Relaxed structures from a DFT study of an O vacancy holding one H in amorphous In-Ga oxide (In:Ga = 2:1)

They can include metastable forms and reference structures, such as a clean host or a free molecule. Learned potentials proposed many of the starting structures, and made any amorphous part.

A periodic cell (Ga24HIn48O107, charge +1), relaxed in r2SCAN:
180
Lattice="13.1881 0 0 0 13.1881 0 0 0 13.1881" pbc="T T T"
In 2.474 0.844 0.199
In 8.28 0.966 0.252
O 7.535 7.356 0.342
O 11.942 10.597 0.394
O 2.784 11.92 0.403
In 0.747 11.2 0.454
O 10.214 12.902 0.511
O 10.584 8.178 0.594
O 2.425 6.971 0.669
Ga 4.394 11.099 0.826
O 3.728 3.611 0.926
Ga 8.827 8.513 0.941
Ga 0.609 7.015 1.008
O 8.211 10.258 0.968
In 11.857 0.95 1.072
In 10 4.056 1.111
O 0.693 0.356 1.241
O 6.388 1.971 1.322
O 11.864 3.056 1.294
Ga 0.23 4.004 1.396
O 7.604 4.778 1.432
O 0.403 8.766 1.565
Ga 11.76 9.276 1.676
O 9.039 2.353 1.847
O 5.649 8.438 1.827
O 7.749 12.959 1.943
O 3.582 0.866 2.065
O 12.948 5.757 2.053
In 9.467 11.839 2.222
In 3.637 7.631 2.324
Ga 7.139 3.273 2.432
In 6.84 6.631 2.353
In 5.769 0.251 2.466
O 4.778 5.962 2.538
O 5.178 11.345 2.489
O 3.08 9.587 2.646
O 8.34 8.218 2.749
O 0.702 11.274 2.69
O 1.346 3.575 2.766
O 10.077 5.29 2.805
In 6.849 9.958 2.821
In 3.398 2.897 2.931
O 10.976 0.196 2.998
O 10.949 10.476 2.966
In 1.9 13.085 3.115
O 11.639 8.055 3.222
O 5.449 3.434 3.428
Ga 11.519 6.224 3.415
In 1.142 9.319 3.537
In 9.707 1.745 3.732
O 1.951 7.248 3.819
O 8.485 10.751 3.904
Ga 4.006 10.36 4.041
In 1.338 5.199 4.107
In 9.844 8.817 4.074
In 12.194 11.937 4.078
O 7.972 3.076 4.156
O 6.999 5.788 4.218
Ga 5.054 5.235 4.277
O 0.351 0.25 4.493
O 5.724 0.633 4.484
O 2.66 1.491 4.525
O 3.122 11.898 4.531
O 3.23 4.436 4.55
In 8.932 4.995 4.649
O 5.63 9.748 4.63
O 10.659 3.321 4.739
O 12.61 5.566 4.762
O 10.009 6.809 5.044
O 8.9 0.42 5.126
O 0.129 10.331 5.2
In 6.202 2.534 5.268
O 4.689 6.83 5.353
O 2.814 9.467 5.372
In 4.061 0.226 5.695
Ga 1.168 1.26 5.794
In 9.009 11.555 5.818
In 2.817 7.436 5.873
O 5.473 4.385 6.039
O 11.136 11.821 6.003
O 9.841 9.412 6.079
Ga 11.359 2.919 6.336
Ga 6.287 9.559 6.326
In 1.807 11.07 6.261
O 1.647 5.738 6.54
O 7.221 8.043 6.548
In 3.386 3.822 6.63
O 4.531 2.025 6.679
In 6.179 6.223 6.745
In 12.741 6.226 6.701
In 11.813 9.908 6.738
O 7.154 11.148 6.695
Ga 8.82 1.2 6.757
O 12.441 1.438 6.786
O 1.548 2.777 6.797
O 8.238 5.387 6.79
O 2.07 13.078 6.817
In 9.231 7.466 6.916
O 7.25 2.072 7.094
O 12.957 8.234 7.225
O 9.848 2.605 7.33
O 12.134 4.183 7.51
O 4.741 12.441 7.529
O 9.335 12.94 7.742
O 2.967 7.69 7.929
O 10.951 6.665 7.952
H 12.764 11.533 8.033
O 5.385 9.676 8.137
In 11.515 12.964 8.053
In 8.3 3.792 8.153
O 2.315 10.62 8.305
Ga 6.262 11.558 8.304
In 5.58 1.719 8.446
In 0.24 2.642 8.425
O 3.814 4.704 8.489
Ga 3.544 9.247 8.634
O 11.081 9.54 8.716
In 2.169 5.911 8.769
O 5.876 6.582 8.81
In 3.018 12.701 8.797
O 8.735 8.238 8.941
Ga 11.353 5.108 9.016
Ga 12.129 7.95 9.034
O 13.156 6.117 9.174
O 6.582 3.402 9.382
O 7.802 10.883 9.428
O 6.471 13.179 9.395
O 12.148 1.317 9.522
O 3.78 1.393 9.477
O 9.505 4.943 9.453
In 6.698 8.333 9.55
Ga 9.569 10.073 9.639
O 1.137 12.84 9.664
O 8.912 1.964 9.846
O 1.495 3.576 9.778
In 8.61 12.982 9.778
O 10.517 11.966 9.886
Ga 9.236 6.734 9.973
O 0.203 8.869 10.029
In 0.553 10.884 10.043
In 5.278 5.09 10.189
O 3.449 8.816 10.417
O 11.853 4.059 10.47
O 4.047 11.703 10.467
O 10.915 7.215 10.593
Ga 2.834 2.458 10.676
O 2.141 6.145 10.945
O 7.689 6.68 10.88
Ga 0.053 0.587 10.999
In 10.687 2.411 10.956
Ga 7.647 2.782 11.002
In 0.418 4.885 11.156
O 3.925 3.831 11.317
O 6.349 9.302 11.331
In 5.348 13.125 11.319
In 1.554 8.067 11.381
O 9.509 9.97 11.511
Ga 3.485 10.315 11.504
O 1.482 1.595 11.673
O 12.885 12.03 11.662
O 6.624 4.145 11.833
O 8.457 12.644 11.837
O 6.697 1.474 11.882
O 1.629 10.123 11.894
O 4.893 6.277 12.104
In 7.572 10.786 12.139
In 10.789 11.643 12.07
O 4.047 1.294 12.179
O 11.881 1.27 12.16
O 9.113 2.852 12.364
Ga 11.13 7.022 12.414
O 12.999 6.94 12.485
In 7.92 5.53 12.591
O 10.051 5.56 12.813
In 5.579 8.068 12.806
In 5.255 2.848 12.922
In 3.179 5.221 12.855
O 5.78 11.845 12.933
O 1.115 4.419 13.035
O 4.105 9.553 13.063

A periodic cell (Ga24HIn48O107, charge +1), relaxed in HSE06:
180
Lattice="13.1881 0 0 0 13.1881 0 0 0 13.1881" pbc="T T T"
In 2.486 0.797 0.197
In 8.291 0.967 0.251
O 7.522 7.33 0.347
O 11.966 10.575 0.384
O 2.794 11.891 0.385
In 0.744 11.211 0.476
O 10.236 12.889 0.501
O 10.564 8.191 0.569
O 2.427 6.944 0.707
Ga 4.414 11.087 0.814
O 3.768 3.648 0.936
Ga 8.81 8.496 0.939
Ga 0.613 7.033 1.018
O 8.199 10.24 0.96
In 11.865 0.953 1.06
In 10.02 4.043 1.125
O 0.691 0.33 1.231
O 6.38 1.971 1.344
O 11.886 3.054 1.299
Ga 0.239 4.025 1.391
O 7.59 4.773 1.434
O 0.394 8.76 1.627
Ga 11.749 9.267 1.675
O 9.059 2.344 1.84
O 5.647 8.432 1.813
O 7.762 12.961 1.928
O 12.926 5.765 2.026
O 3.561 0.875 2.062
In 9.473 11.837 2.21
In 3.637 7.631 2.322
Ga 7.118 3.285 2.442
In 6.826 6.621 2.351
In 5.791 0.252 2.478
O 5.199 11.353 2.473
O 4.778 5.984 2.578
O 8.318 8.213 2.745
O 3.107 9.587 2.652
O 0.726 11.284 2.698
O 1.372 3.633 2.758
O 10.081 5.254 2.821
In 6.847 9.945 2.811
In 3.398 2.911 2.928
O 10.975 0.197 2.987
O 10.949 10.479 2.954
In 1.904 13.094 3.126
O 11.566 8.032 3.19
O 5.435 3.436 3.445
Ga 11.521 6.208 3.396
In 1.178 9.345 3.546
In 9.702 1.738 3.728
O 1.967 7.257 3.825
O 8.479 10.752 3.877
Ga 4.021 10.37 4.043
O 7.962 3.069 4.146
In 1.355 5.219 4.13
In 9.822 8.799 4.064
In 12.194 11.941 4.067
O 6.999 5.77 4.204
Ga 5.056 5.236 4.299
O 0.355 0.246 4.496
O 5.715 0.65 4.482
O 2.662 1.491 4.521
O 3.143 11.908 4.533
O 3.228 4.433 4.579
In 8.919 4.99 4.649
O 5.64 9.757 4.635
O 10.638 3.297 4.756
O 12.622 5.594 4.753
O 8.901 0.426 5.133
O 9.971 6.797 5.052
O 0.14 10.343 5.2
In 6.205 2.539 5.275
O 4.698 6.817 5.39
O 2.807 9.479 5.352
In 4.065 0.236 5.7
Ga 1.18 1.257 5.789
In 9.004 11.556 5.781
In 2.835 7.454 5.859
O 11.112 11.801 5.955
O 5.478 4.38 6.054
O 9.825 9.398 6.051
Ga 6.301 9.556 6.332
In 1.812 11.08 6.252
Ga 11.344 2.914 6.35
O 1.634 5.791 6.527
In 3.394 3.811 6.643
O 7.206 8.028 6.571
O 4.538 2.025 6.689
In 12.734 6.24 6.695
In 11.785 9.919 6.709
O 7.173 11.141 6.693
Ga 8.822 1.196 6.767
O 12.432 1.441 6.794
O 1.55 2.776 6.788
O 8.217 5.375 6.798
In 6.174 6.21 6.775
O 2.085 13.08 6.812
In 9.219 7.461 6.911
O 7.247 2.06 7.095
O 12.91 8.249 7.203
O 9.831 2.611 7.338
O 12.135 4.18 7.507
O 4.765 12.467 7.54
O 9.363 12.953 7.758
O 10.946 6.667 7.946
O 2.984 7.727 7.906
H 12.735 11.574 8.008
O 5.403 9.684 8.146
In 11.513 12.979 8.077
In 8.292 3.791 8.158
O 2.342 10.639 8.27
Ga 6.284 11.556 8.303
In 5.59 1.685 8.443
In 0.242 2.638 8.403
O 3.77 4.726 8.485
Ga 3.557 9.274 8.632
In 2.168 5.977 8.737
O 11.046 9.55 8.683
O 5.875 6.554 8.838
In 3.023 12.692 8.8
O 8.728 8.212 8.938
Ga 11.367 5.116 9.009
Ga 12.103 7.973 9.003
O 13.168 6.126 9.133
O 6.582 3.379 9.385
O 9.518 4.937 9.433
O 7.823 10.903 9.418
O 6.479 13.17 9.414
O 12.163 1.328 9.525
O 3.795 1.374 9.485
In 6.715 8.287 9.568
Ga 9.57 10.098 9.638
O 1.139 12.82 9.668
O 1.484 3.501 9.793
In 8.621 12.984 9.796
O 8.923 1.954 9.873
O 10.521 11.975 9.91
Ga 9.252 6.721 9.967
O 0.176 8.905 9.995
In 0.546 10.901 10.084
In 5.257 5.065 10.198
O 3.394 8.84 10.404
O 11.854 4.086 10.479
O 4.018 11.713 10.494
O 10.926 7.206 10.591
Ga 2.844 2.426 10.69
O 2.109 6.16 10.916
O 7.723 6.659 10.895
Ga 0.05 0.599 11.003
In 10.692 2.435 10.962
Ga 7.642 2.771 11.011
In 0.458 4.835 11.122
O 3.909 3.825 11.322
In 1.493 8.069 11.341
O 6.386 9.272 11.331
In 5.347 13.122 11.325
O 9.51 9.986 11.504
Ga 3.448 10.316 11.517
O 1.505 1.552 11.689
O 12.876 12.049 11.674
O 6.62 4.142 11.836
O 8.442 12.643 11.847
O 6.695 1.473 11.903
O 1.596 10.106 11.912
O 4.864 6.287 12.085
In 7.577 10.782 12.139
In 10.797 11.623 12.078
O 4.057 1.293 12.194
O 11.892 1.311 12.16
O 9.114 2.855 12.363
Ga 11.136 7.018 12.415
O 13.005 6.999 12.501
In 7.934 5.511 12.599
O 10.06 5.555 12.841
In 5.581 8.057 12.797
In 5.259 2.845 12.933
In 3.177 5.223 12.859
O 5.783 11.826 12.907
O 1.115 4.433 13.021
O 4.12 9.548 13.046

A periodic cell (Ga24HIn48O107, charge +1), relaxed in r2SCAN:
180
Lattice="13.1881 0 0 0 13.1881 0 0 0 13.1881" pbc="T T T"
In 2.473 0.881 0.212
In 8.273 0.988 0.243
O 7.511 7.369 0.343
O 11.979 10.587 0.288
In 0.76 11.235 0.405
O 2.779 11.948 0.404
O 10.22 12.894 0.496
O 10.572 8.182 0.586
O 2.43 6.95 0.719
Ga 4.392 11.128 0.819
O 3.706 3.595 0.932
Ga 8.809 8.527 0.926
Ga 0.604 6.992 0.971
O 8.188 10.269 0.966
In 11.835 0.973 1.101
In 10.005 4.076 1.122
O 0.68 0.369 1.222
O 6.385 1.981 1.311
O 11.863 3.073 1.347
Ga 0.228 4.021 1.435
O 7.598 4.788 1.436
O 0.395 8.76 1.476
Ga 11.76 9.292 1.604
O 9.058 2.354 1.827
O 5.619 8.441 1.837
O 7.747 12.984 1.939
O 12.931 5.776 2.047
O 3.573 0.87 2.079
In 9.45 11.849 2.207
Ga 7.122 3.285 2.426
In 6.833 6.644 2.359
In 3.624 7.62 2.379
In 5.762 0.251 2.452
O 5.164 11.351 2.482
O 4.776 5.958 2.56
O 0.668 11.262 2.64
O 8.34 8.227 2.738
O 1.347 3.603 2.806
O 10.08 5.331 2.793
O 3.032 9.551 2.777
In 6.838 9.973 2.813
O 10.947 10.476 2.883
O 10.968 0.202 2.997
In 3.39 2.901 2.95
In 1.9 13.062 3.108
O 11.707 8.093 3.228
O 5.447 3.426 3.436
Ga 11.53 6.253 3.419
In 1.029 9.27 3.467
In 9.692 1.748 3.729
O 1.928 7.272 3.893
O 8.499 10.759 3.882
In 9.864 8.83 4.042
In 12.2 11.924 4.042
O 7.971 3.079 4.133
Ga 3.988 10.322 4.145
In 1.353 5.201 4.181
O 7.004 5.788 4.218
Ga 5.066 5.226 4.293
O 0.375 0.204 4.504
O 5.728 0.626 4.471
O 2.649 1.49 4.538
O 3.096 11.887 4.536
O 3.25 4.427 4.573
In 8.945 5.004 4.635
O 5.662 9.749 4.616
O 10.627 3.343 4.735
O 12.6 5.563 4.767
O 10.027 6.826 5.019
O 8.913 0.427 5.141
O 0.175 10.283 5.171
In 6.233 2.512 5.267
O 4.68 6.808 5.382
O 3.041 9.514 5.648
In 4.056 0.228 5.668
Ga 1.148 1.27 5.808
In 9.014 11.548 5.8
In 2.821 7.454 5.923
O 11.151 11.782 5.938
O 5.507 4.364 6.053
O 9.848 9.402 6.057
Ga 11.376 2.938 6.312
Ga 6.267 9.538 6.328
In 1.802 11.067 6.276
O 1.637 5.736 6.536
O 7.215 8.028 6.542
In 3.429 3.803 6.642
O 12.506 1.507 6.741
O 4.569 1.996 6.686
In 12.736 6.244 6.7
In 11.815 9.898 6.717
O 7.187 11.098 6.697
Ga 8.873 1.186 6.785
O 1.607 2.775 6.832
O 8.26 5.395 6.777
In 6.187 6.212 6.76
In 9.226 7.476 6.895
O 2.062 13.078 6.861
O 7.296 2.076 7.095
O 12.958 8.245 7.235
O 9.894 2.597 7.346
O 4.784 12.365 7.446
O 12.123 4.22 7.5
O 9.347 12.902 7.755
O 10.938 6.69 7.949
O 2.909 7.671 7.987
In 8.333 3.795 8.132
O 5.376 9.659 8.143
In 11.536 12.8 8.109
Ga 6.301 11.539 8.289
In 0.231 2.702 8.408
O 2.279 10.651 8.385
In 5.628 1.774 8.454
O 3.83 4.692 8.501
Ga 3.522 9.242 8.624
O 11.074 9.573 8.719
H 0.807 13.085 8.651
In 2.154 5.859 8.788
O 5.861 6.597 8.813
In 3.189 12.671 8.764
O 8.717 8.251 8.941
Ga 11.355 5.136 9.02
Ga 12.103 7.956 9.032
O 13.145 6.122 9.176
O 6.604 3.45 9.373
O 6.456 13.185 9.366
O 3.827 1.395 9.479
O 12.163 1.365 9.539
O 9.506 4.948 9.453
O 7.771 10.879 9.455
O 1.216 13.009 9.53
In 6.674 8.345 9.564
Ga 9.538 10.051 9.657
O 8.892 1.973 9.835
O 1.49 3.61 9.791
In 8.587 12.995 9.787
In 0.455 10.887 9.95
O 10.455 11.944 9.949
Ga 9.211 6.738 9.964
O 0.157 8.855 10.048
In 5.277 5.117 10.204
O 3.466 8.828 10.421
O 11.846 4.092 10.48
O 4.054 11.733 10.486
O 10.889 7.224 10.585
Ga 2.841 2.469 10.654
In 10.653 2.465 10.936
O 7.669 6.679 10.877
Ga 7.637 2.82 10.993
O 2.137 6.157 10.967
Ga 13.159 0.713 11.054
In 0.399 4.921 11.188
O 3.917 3.84 11.318
In 1.563 8.096 11.337
O 6.314 9.306 11.35
In 5.363 13.152 11.323
O 9.473 9.946 11.532
Ga 3.473 10.333 11.496
O 1.497 1.572 11.644
O 12.911 12.114 11.555
O 6.603 4.169 11.836
O 1.607 10.182 11.815
O 8.405 12.662 11.845
O 6.685 1.508 11.863
O 4.874 6.287 12.118
In 7.548 10.789 12.136
In 10.776 11.635 12.062
O 4.04 1.304 12.182
O 11.832 1.36 12.203
O 9.088 2.884 12.349
Ga 11.115 7.022 12.402
O 12.984 6.911 12.456
In 7.907 5.544 12.598
O 10.037 5.567 12.812
In 5.536 8.082 12.828
In 5.245 2.863 12.92
In 3.169 5.221 12.869
O 5.771 11.864 12.932
O 1.105 4.417 13.06
O 4.057 9.577 13.077

A periodic cell (Ga24HIn48O107, charge +1), relaxed in HSE06:
180
Lattice="13.1881 0 0 0 13.1881 0 0 0 13.1881" pbc="T T T"
In 2.435 0.839 0.208
In 8.298 0.992 0.239
O 12.039 10.489 0.246
O 7.499 7.327 0.354
In 0.741 11.273 0.422
O 2.768 11.932 0.418
O 10.242 12.776 0.468
O 10.547 8.188 0.564
O 2.449 6.941 0.755
Ga 4.391 11.128 0.825
Ga 8.788 8.506 0.918
O 3.795 3.677 0.971
Ga 0.627 7.02 0.975
O 8.156 10.243 0.966
In 11.72 1.022 1.103
In 10.072 4.04 1.113
O 0.616 0.347 1.194
O 6.424 2.018 1.339
O 11.969 3.115 1.266
Ga 0.293 4.068 1.413
O 7.594 4.767 1.429
O 0.4 8.746 1.566
Ga 11.76 9.255 1.613
O 9.492 2.132 1.664
O 5.62 8.439 1.824
O 7.783 13.017 1.949
O 12.946 5.795 2.026
O 3.528 0.9 2.069
In 9.458 11.82 2.191
In 6.828 6.644 2.359
In 3.63 7.634 2.376
In 5.801 0.265 2.456
Ga 6.904 3.417 2.457
O 5.194 11.375 2.472
O 4.787 5.998 2.631
O 0.69 11.271 2.646
O 8.315 8.217 2.735
O 1.384 3.684 2.81
O 10.097 5.263 2.788
O 3.08 9.568 2.779
In 6.831 9.964 2.808
O 10.949 10.445 2.862
O 10.963 0.145 3.005
In 3.354 2.914 2.96
In 1.889 13.072 3.109
O 11.623 8.039 3.194
Ga 11.537 6.212 3.382
O 5.356 3.431 3.502
In 1.098 9.317 3.487
In 9.644 1.688 3.693
O 1.959 7.298 3.907
O 8.49 10.756 3.853
O 7.937 3.011 3.978
In 9.845 8.79 4.028
In 12.203 11.912 4.028
In 1.367 5.244 4.22
O 7.012 5.683 4.155
Ga 4.01 10.346 4.157
Ga 5.044 5.246 4.35
O 0.399 0.161 4.525
O 5.71 0.653 4.458
O 2.636 1.507 4.538
O 3.121 11.911 4.528
O 3.236 4.45 4.638
In 8.945 4.959 4.61
O 5.673 9.75 4.625
O 10.51 3.3 4.761
O 12.596 5.56 4.759
O 9.98 6.78 5.017
O 8.907 0.429 5.175
O 0.195 10.284 5.177
In 6.27 2.5 5.28
O 4.702 6.797 5.459
O 3.017 9.535 5.617
In 4.051 0.249 5.666
Ga 1.146 1.286 5.808
In 9.004 11.541 5.761
In 2.841 7.481 5.92
O 11.112 11.723 5.864
O 9.816 9.357 6.023
O 5.534 4.347 6.07
Ga 11.363 2.966 6.304
Ga 6.289 9.515 6.335
In 1.804 11.097 6.264
O 1.596 5.816 6.531
O 7.196 7.985 6.549
O 12.555 1.602 6.666
O 4.611 1.986 6.697
In 3.463 3.777 6.67
In 12.703 6.269 6.687
In 11.766 9.896 6.68
O 7.209 11.076 6.697
Ga 8.929 1.169 6.827
O 8.234 5.36 6.78
In 6.176 6.177 6.84
O 1.666 2.761 6.87
In 9.204 7.445 6.878
O 2.087 13.087 6.852
O 7.334 2.064 7.091
O 12.894 8.265 7.217
O 9.923 2.593 7.387
O 4.801 12.373 7.444
O 12.122 4.245 7.493
O 9.387 12.888 7.798
O 10.916 6.701 7.95
O 2.917 7.712 7.97
In 8.352 3.782 8.14
O 5.39 9.657 8.145
Ga 6.313 11.533 8.28
In 11.54 12.68 8.256
In 0.23 2.702 8.377
O 2.294 10.674 8.362
In 5.66 1.752 8.459
O 3.806 4.742 8.489
Ga 3.534 9.273 8.62
In 2.14 5.916 8.748
O 11.006 9.587 8.684
H 0.82 13.086 8.672
In 3.211 12.685 8.759
O 5.864 6.582 8.869
O 8.693 8.231 8.941
Ga 11.375 5.156 9.02
Ga 12.064 7.996 9.009
O 13.143 6.149 9.152
O 6.608 3.441 9.365
O 9.524 4.947 9.441
O 6.455 13.178 9.374
O 3.855 1.399 9.496
O 12.183 1.378 9.536
O 7.765 10.888 9.452
O 1.253 13.011 9.535
In 6.683 8.32 9.602
Ga 9.499 10.044 9.664
O 1.476 3.572 9.79
In 8.578 12.993 9.816
O 8.882 1.963 9.855
Ga 9.226 6.733 9.959
O 0.125 8.917 10.004
In 0.503 10.931 9.963
O 10.416 11.929 10.019
In 5.246 5.103 10.225
O 3.435 8.853 10.406
O 11.851 4.125 10.496
O 4.04 11.748 10.501
O 10.895 7.23 10.586
Ga 2.828 2.453 10.66
In 10.635 2.509 10.924
O 2.111 6.194 10.92
O 7.714 6.676 10.908
Ga 7.609 2.825 10.994
Ga 13.122 0.743 11.081
In 0.439 4.901 11.158
O 3.891 3.838 11.324
In 1.509 8.119 11.275
In 5.351 13.163 11.337
O 6.337 9.293 11.366
O 9.44 9.944 11.537
Ga 3.46 10.336 11.502
O 12.912 12.132 11.55
O 1.48 1.57 11.66
O 6.572 4.188 11.83
O 1.598 10.187 11.812
O 6.649 1.534 11.88
O 8.312 12.692 11.857
O 4.841 6.318 12.094
In 10.821 11.547 12.074
O 4.015 1.302 12.209
O 11.758 1.368 12.191
In 7.537 10.802 12.157
O 9.05 2.941 12.317
Ga 11.126 7.02 12.404
O 12.999 6.965 12.467
In 7.938 5.507 12.599
O 10.058 5.56 12.839
In 5.541 8.079 12.83
In 5.231 2.856 12.92
In 3.187 5.241 12.875
O 5.751 11.869 12.929
O 1.158 4.458 13.031
O 4.076 9.586 13.068

A periodic cell (Ga24HIn48O107, charge +1), relaxed in r2SCAN:
180
Lattice="13.1881 0 0 0 13.1881 0 0 0 13.1881" pbc="T T T"
In 2.472 0.861 0.197
In 8.268 0.989 0.227
O 12.001 10.515 0.325
O 7.548 7.356 0.357
In 0.787 11.176 0.418
O 2.779 11.941 0.458
O 10.218 12.882 0.475
O 10.579 8.144 0.596
O 2.439 6.962 0.653
Ga 4.37 11.083 0.848
O 3.729 3.615 0.925
In 11.844 0.987 1.046
Ga 0.623 6.992 0.983
Ga 8.832 8.524 0.958
O 8.186 10.26 0.985
In 10.003 4.085 1.147
O 0.698 0.421 1.269
O 6.393 1.987 1.31
O 11.863 3.083 1.321
Ga 0.24 4.013 1.42
O 7.614 4.789 1.443
O 0.422 8.735 1.548
Ga 11.773 9.228 1.633
O 9.055 2.359 1.83
O 5.654 8.422 1.843
O 7.737 12.986 1.925
O 12.91 5.766 2.011
O 3.609 0.893 2.059
In 9.434 11.858 2.199
In 3.642 7.599 2.333
Ga 7.132 3.283 2.43
In 6.866 6.639 2.379
In 5.757 0.26 2.454
O 5.175 11.338 2.498
O 4.805 5.948 2.557
O 0.765 11.238 2.611
O 3.079 9.557 2.65
O 1.357 3.623 2.802
O 10.064 5.361 2.815
O 8.367 8.238 2.773
In 6.843 9.946 2.837
O 10.919 10.465 2.844
O 10.976 0.236 2.94
In 3.406 2.921 2.94
In 1.943 13.103 3.094
O 11.678 8.086 3.234
O 5.46 3.424 3.445
Ga 11.555 6.252 3.368
In 1.131 9.265 3.537
In 9.699 1.768 3.733
O 1.963 7.221 3.82
In 12.281 11.892 3.789
O 8.476 10.776 3.899
Ga 3.99 10.353 4.039
O 7.983 3.106 4.136
In 9.889 8.876 4.101
In 1.347 5.181 4.219
O 7.017 5.81 4.25
Ga 5.078 5.22 4.296
O 0.389 0.159 4.484
O 5.73 0.618 4.479
O 2.652 1.506 4.514
O 3.122 11.901 4.516
O 3.262 4.434 4.59
O 5.609 9.731 4.634
O 10.627 3.377 4.728
In 8.964 5.04 4.674
O 12.583 5.591 4.755
O 10.006 6.906 5.082
O 0.079 10.34 5.14
O 8.893 0.491 5.173
In 6.268 2.5 5.278
O 4.706 6.822 5.373
O 2.784 9.478 5.375
O 11.043 11.947 5.544
In 4.054 0.229 5.69
Ga 1.135 1.281 5.767
In 8.904 11.602 5.804
H 11.255 12.85 5.835
In 2.834 7.444 5.872
O 5.534 4.368 6.055
O 9.925 9.572 6.106
In 1.748 11.105 6.214
Ga 11.377 2.985 6.308
Ga 6.248 9.556 6.336
O 1.583 5.794 6.502
O 7.25 8.081 6.535
In 3.459 3.793 6.646
O 12.501 1.53 6.656
O 4.589 2.003 6.672
In 6.245 6.231 6.713
In 12.685 6.34 6.67
O 7.088 11.16 6.698
O 1.616 2.789 6.795
O 8.284 5.412 6.791
O 2.065 13.098 6.797
Ga 8.918 1.188 6.857
In 9.265 7.582 6.933
In 11.863 10.141 6.879
O 7.305 2.042 7.124
O 12.89 8.329 7.259
O 9.902 2.642 7.355
O 12.147 4.246 7.491
O 4.706 12.432 7.535
O 9.422 12.854 7.738
O 2.93 7.684 7.928
O 10.933 6.704 7.973
In 8.302 3.802 8.132
O 5.356 9.665 8.135
O 2.274 10.627 8.294
Ga 6.22 11.556 8.315
In 0.243 2.67 8.364
In 11.744 12.746 8.392
In 5.602 1.701 8.452
O 3.793 4.714 8.492
Ga 3.505 9.251 8.604
In 2.122 5.89 8.746
O 5.888 6.566 8.782
O 11.04 9.566 8.814
In 2.97 12.713 8.775
Ga 11.357 5.13 9.006
O 8.697 8.24 8.966
Ga 12.113 7.983 9.059
O 13.144 6.151 9.184
O 3.755 1.396 9.443
O 6.576 3.41 9.367
O 7.792 10.88 9.432
O 6.462 13.162 9.396
O 12.163 1.376 9.525
O 9.5 4.94 9.451
O 0.989 12.814 9.539
In 6.646 8.31 9.572
Ga 9.489 9.995 9.698
O 8.898 1.943 9.824
O 1.469 3.589 9.768
In 8.612 12.959 9.779
Ga 9.213 6.718 9.975
O 10.52 12.01 10.048
O 0.197 8.864 10.084
In 0.631 10.852 10.125
In 5.272 5.092 10.174
O 3.473 8.798 10.387
O 11.83 4.096 10.478
O 4.01 11.723 10.462
Ga 2.827 2.477 10.637
O 10.883 7.225 10.603
In 10.67 2.435 10.93
O 2.146 6.123 10.939
O 7.669 6.687 10.892
Ga 0.043 0.622 11.012
Ga 7.636 2.788 10.978
In 0.402 4.891 11.169
O 3.923 3.826 11.302
O 6.297 9.315 11.335
In 5.347 13.122 11.325
In 1.592 8.043 11.383
Ga 3.578 10.277 11.481
O 1.51 1.564 11.628
O 9.455 9.949 11.565
O 12.962 12.065 11.716
O 6.616 4.156 11.82
O 8.348 12.66 11.838
O 6.663 1.501 11.857
O 1.703 10.106 11.893
O 4.886 6.284 12.09
In 10.819 11.583 12.11
O 4.042 1.29 12.177
O 11.887 1.328 12.155
In 7.534 10.791 12.169
O 9.091 2.846 12.337
Ga 11.126 6.996 12.41
O 12.998 6.912 12.466
In 7.914 5.524 12.597
In 3.179 5.21 12.84
O 10.043 5.539 12.813
In 5.593 8.05 12.831
In 5.25 2.849 12.909
O 5.735 11.832 12.937
O 1.118 4.402 13.044
O 4.109 9.534 13.077
